Relaxed structures: P21/c BaO2H2(10-1) on Cmcm SnSe(111)

1 cell of BaO2H2(10-1) on 2 of SnSe(111), with [010] along [11-2]; the film is strained by +4.5% and −3.8% in the plane and −0.1% along its normal. The learned potential PET-MAD placed the film on the substrate, for up to three pairs of terminations. DFT then relaxed up to 6 Å on each side of the interface, with the rest of the substrate held and the rest of the film rigid, and the same atoms of each slab alone.

The interface (24 Ba, 48 H, 48 O, 32 Se and 32 Sn atoms), relaxed in r2SCAN+rVV10:
184
Lattice="4.4897 6.0574 0 -7.5081 6.0574 0 0 0 57.6" pbc="T T F"
Se -5.468 6.882 7.203
Se 0.531 6.882 7.203
Sn -2.3 6.625 7.257
Sn 3.699 6.625 7.257
Se -0.886 3.263 7.779
Se -2.396 9.321 7.779
Sn -4.072 3.403 7.886
Sn 1.927 3.403 7.886
Sn -5.324 6.078 9.904
Sn 0.675 6.078 9.904
Se -2.487 6.287 10.012
Se 3.512 6.287 10.012
Sn -0.868 2.951 10.56
Se -5.496 8.689 10.591
Se 0.503 8.689 10.591
Sn -2.377 9.009 10.56
Sn -2.349 5.312 12.942
Sn 3.65 5.312 12.942
Se -5.349 5.55 13.003
Se 0.65 5.55 13.003
Se -0.84 1.876 13.612
Se -2.349 7.933 13.612
Sn -5.349 8.172 13.672
Sn 0.65 8.172 13.672
Sn -5.33 4.569 15.848
Sn 0.669 4.569 15.848
Se -2.33 4.807 15.909
Se -3.84 10.865 15.909
Se -5.33 7.191 16.518
Se 0.669 7.191 16.518
Sn -0.821 1.372 16.579
Sn -2.33 7.429 16.579
Sn -2.311 3.826 18.754
Se 0.688 4.065 18.815
Sn -3.82 9.884 18.754
Se -0.821 10.122 18.815
Se -2.311 6.448 19.424
Se 3.688 6.448 19.424
Sn -5.311 6.686 19.485
Sn 0.688 6.686 19.485
Sn 0.707 3.084 21.66
Se -2.292 3.322 21.721
Sn -0.802 9.141 21.66
Se -3.801 9.38 21.721
Se -5.292 5.705 22.329
Se 0.707 5.705 22.329
Sn -2.292 5.944 22.39
Sn 3.707 5.944 22.39
Sn -3.586 8.404 24.443
Se 0.732 2.646 24.577
Se -0.81 8.659 24.591
Sn -2.034 2.293 24.692
Se -2.269 4.968 25.152
Sn 0.742 5.274 25.166
Sn -5.2 5.234 25.289
Se -3.791 10.977 25.272
Se -1.909 1.963 27.553
Sn -0.65 7.66 27.791
Sn 0.969 1.668 27.891
Sn -2.227 4.59 28.043
Se -4.968 4.349 28.056
Sn -3.7 10.7 28.062
Se -3.38 8.046 28.332
Se 1.124 4.307 28.694
H -3.352 3.099 29.67
O 0.86 1.209 29.99
O -0.395 7.513 30.112
O -2.708 3.614 30.175
H -6.906 6.334 30.16
H -1.349 7.624 30.252
H -3.461 6.484 30.661
Ba 2.353 7.125 30.962
O -3.309 11.004 31.059
H 0.22 2.141 31.206
Ba -4.793 8.89 31.399
Ba -5.087 4.114 31.463
Ba -1.006 5.014 31.509
O -3.434 6.42 31.631
H -3.019 11.351 31.923
O -0.08 2.562 32.044
H -2.301 7.75 32.423
H -6.588 6.786 32.598
O 1.337 5.554 32.755
O -1.935 8.407 33.042
O -3.214 2.827 33.071
H 1.609 4.748 33.224
O -6.3 6.069 33.181
H -2.565 3.494 33.352
O -4.94 9.116 34.018
O -1.552 5.016 34.108
H 2.525 6.138 34.241
Ba -3.927 6.571 34.429
H -4.079 3.708 34.473
Ba -0.064 2.413 34.661
Ba 0.009 7.183 34.675
H 2.253 3.408 34.879
Ba -2.7 10.355 34.914
H -1.72 4.655 34.995
O 2.81 6.35 35.148
O -4.544 3.996 35.286
H 1.886 4.908 35.888
H -2.752 3.343 35.958
O -2.514 7.816 36.183
O 1.444 4.154 36.328
O -5.904 6.998 36.364
O -1.95 3.336 36.508
H -1.716 7.804 36.738
H -6.343 6.246 36.807
O 0.068 7.209 37.37
O -2.767 10.814 37.535
H -2.814 6.447 37.581
H 0.735 1.789 37.762
Ba 2.711 6.864 37.787
Ba -4.513 3.937 38.004
Ba -4.419 8.749 38.047
Ba -0.523 4.632 38.225
H -0.34 7.413 38.242
O -3.01 6.134 38.485
H -2.517 11.047 38.452
O 0.438 2.094 38.648
H -6.044 6.381 39.234
H -1.945 7.509 39.229
O 1.912 5.106 39.496
O -2.698 2.664 39.712
O -1.293 8.102 39.655
O -5.905 5.666 39.87
H -2.045 3.26 40.133
H 2.061 4.384 40.123
O -4.433 8.676 40.714
O -0.983 4.635 40.877
H 3.011 5.784 40.912
H -3.656 3.36 41.124
Ba -3.467 6.137 41.133
Ba 0.429 2.019 41.312
Ba 0.52 6.832 41.363
H -4.734 8.991 41.595
Ba -2.219 9.965 41.576
H -1.176 4.316 41.779
O 3.267 6.013 41.829
O -4.065 3.567 41.994
H -2.281 2.963 42.627
H 2.357 4.528 42.557
O -2.043 7.436 42.851
O 1.915 3.774 42.997
O -5.433 6.618 43.033
O -1.479 2.956 43.177
H -1.245 7.424 43.407
H -5.872 5.866 43.476
O 0.54 6.829 44.039
O -2.246 10.443 44.245
H -2.405 6.081 44.272
H -6.221 7.416 44.35
Ba 3.199 6.46 44.451
Ba -4.013 3.52 44.716
Ba -0.023 4.257 44.83
Ba -3.925 8.419 44.794
H 0.148 7.005 44.916
O 0.948 1.706 45.21
O -2.54 5.718 45.164
H -2.04 10.704 45.16
H -1.434 7.078 45.904
H -5.39 5.948 46.003
O 2.37 4.756 46.186
O -1.966 2.146 46.447
O -0.865 7.724 46.364
O -5.373 5.243 46.666
H -1.519 2.936 46.818
H 2.156 4.236 46.98
O -0.596 4.357 47.424
O -3.977 8.099 47.523
Ba 0.721 1.533 47.755
H -3.029 3.038 47.816
Ba -2.846 5.705 47.827
H 3.578 5.216 47.853
H -4.479 8.785 48.006
Ba 1.064 6.566 48.117
H -0.005 4.142 48.168
Ba -1.736 9.43 48.33
O -3.65 3.278 48.522
O 3.966 5.56 48.677
O 1.619 3.7 48.855
H 2.282 4.129 49.407
O -1.257 7.032 49.479
H -1.31 6.798 50.407

The strained slab of P21/c BaO2H2(10-1) alone (24 Ba, 48 H and 48 O atoms), relaxed in r2SCAN+rVV10:
120
Lattice="4.4897 6.0574 0 -7.5081 6.0574 0 0 0 34.56" pbc="T T F"
H -2.674 3.872 6.555
H -0.26 7.561 7.016
O -2.646 3.702 7.501
H -6.348 6.566 7.717
O -0.179 7.398 7.962
O -5.705 7.145 8.149
O -3.316 11.19 8.296
Ba 2.416 7.383 8.643
H -4.163 6.582 8.819
Ba -0.518 10.054 8.898
H 0.517 2.116 8.989
Ba -1.15 5.205 9.077
H -2.968 11.531 9.14
Ba -4.668 9.221 9.22
O 0.024 2.801 9.489
O -3.462 6.37 9.471
H -6.114 6.512 9.954
H -2.334 7.801 10.059
O 1.402 5.622 10.261
O -3.119 2.966 10.588
O -1.963 8.538 10.58
O -6.354 6.014 10.758
H 1.301 4.87 10.858
H -2.522 3.631 10.981
O -1.444 5.038 11.744
O -4.911 9.066 11.748
H 2.542 6.112 11.819
H -4.074 3.756 12.057
Ba -3.939 6.533 12.091
Ba -0.033 2.373 12.179
Ba 0.033 7.251 12.273
Ba -2.668 10.374 12.513
H 2.263 3.378 12.599
H -1.604 4.676 12.634
O 2.781 6.38 12.725
O -4.51 3.933 12.912
H 1.913 4.917 13.493
H -2.725 3.352 13.563
O -2.487 7.825 13.788
O 1.471 4.163 13.933
O -5.877 7.007 13.969
O -1.923 3.345 14.113
H -1.689 7.813 14.343
H -6.316 6.255 14.413
O 0.096 7.218 14.975
O -2.74 10.823 15.14
H -2.787 6.456 15.186
H 0.762 1.798 15.367
Ba 2.738 6.873 15.392
Ba -4.486 3.946 15.609
Ba -4.392 8.758 15.652
Ba -0.496 4.641 15.83
H -0.313 7.422 15.847
O -2.983 6.143 16.09
H -2.49 11.056 16.057
O 0.465 2.102 16.253
H -6.017 6.39 16.84
H -1.918 7.518 16.834
O 1.939 5.114 17.101
O -2.671 2.673 17.317
O -1.266 8.111 17.26
O -5.878 5.675 17.475
H -2.018 3.269 17.738
H 2.088 4.393 17.728
O -4.405 8.685 18.319
O -0.956 4.644 18.482
H 3.038 5.793 18.517
H -3.629 3.369 18.729
Ba -3.44 6.146 18.738
Ba 0.456 2.028 18.917
Ba 0.547 6.841 18.968
H -4.707 9 19.2
Ba -2.192 9.973 19.181
H -1.149 4.325 19.384
O 3.294 6.021 19.434
O -4.038 3.576 19.599
H -2.254 2.972 20.232
H 2.384 4.537 20.162
O -2.016 7.445 20.456
O 1.942 3.783 20.602
O -5.406 6.627 20.638
O -1.452 2.965 20.782
H -1.218 7.433 21.012
H -5.845 5.875 21.081
O 0.567 6.838 21.644
H -2.378 6.09 21.877
O -2.219 10.452 21.85
H -6.193 7.425 21.955
Ba 3.226 6.468 22.056
Ba -3.986 3.529 22.321
Ba 0.004 4.266 22.435
Ba -3.898 8.428 22.399
H 0.175 7.013 22.521
O 0.976 1.715 22.815
O -2.513 5.727 22.769
H -2.013 10.712 22.765
H -1.407 7.087 23.509
H -5.363 5.957 23.608
O 2.398 4.765 23.791
O -0.838 7.732 23.97
O -1.939 2.155 24.052
O -5.346 5.252 24.271
H -1.492 2.944 24.423
H 2.183 4.245 24.585
O -0.569 4.366 25.029
O -3.95 8.108 25.128
Ba 0.748 1.542 25.36
H -3.002 3.047 25.421
Ba -2.819 5.714 25.432
H 3.605 5.225 25.458
H -4.452 8.794 25.611
Ba 1.091 6.575 25.722
H 0.022 4.151 25.773
Ba -1.708 9.438 25.935
O -3.623 3.286 26.127
O 3.993 5.569 26.282
O 1.647 3.709 26.46
H 2.309 4.138 27.012
O -1.229 7.041 27.084
H -1.283 6.807 28.012
